Relaxed crystal structures

SrLaN2 (C2/m), relaxed in HSE06:
{"group": "C2/m", "cell": {"a": 12.799, "b": 3.768, "c": 6.493, "beta": 92.04}, "sites": [["Sr", "4i", 0.1269, 0, 0.4186], ["La", "4i", 0.3593, 0, 0.1104], ["N", "4i", 0.2375, 0, 0.7796], ["N", "4i", 0.4761, 0, 0.4045]]}

Cs2PtAs2 (Cmcm), relaxed in HSE06:
{"group": "Cmcm", "cell": {"a": 7.1, "b": 14.964, "c": 6.57}, "sites": [["Cs", "4c", 0, 0.2068, 0.25], ["Cs", "4c", 0, 0.5847, 0.25], ["Pt", "4a", 0, 0, 0], ["As", "8g", 0.1695, 0.9024, 0.25]]}

Ca3MgTe4 (Cmmm), relaxed in HSE06:
{"group": "Cmmm", "cell": {"a": 8.874, "b": 12.56, "c": 4.435}, "sites": [["Ca", "2a", 0, 0, 0], ["Ca", "4f", 0.25, 0.25, 0.5], ["Mg", "2b", 0.5, 0, 0], ["Te", "4h", 0.2642, 0, 0.5], ["Te", "4i", 0, 0.2561, 0]]}

HoAgTe2 (P-421m), relaxed in HSE06:
{"group": "P-42_1m", "cell": {"a": 7.118, "c": 4.652}, "sites": [["Ag", "2a", 0, 0, 0], ["Ho", "2c", 0, 0.5, 0.2024], ["Te", "4e", 0.2014, 0.7014, 0.7157]]}

K4CdAs2 (R-3m), relaxed in HSE06:
{"group": "R-3m", "cell": {"a": 5.822, "c": 27.95}, "sites": [["K", "6c", 0, 0, 0.2079], ["K", "6c", 0, 0, 0.3936], ["Cd", "3a", 0, 0, 0], ["As", "6c", 0, 0, 0.0891]]}
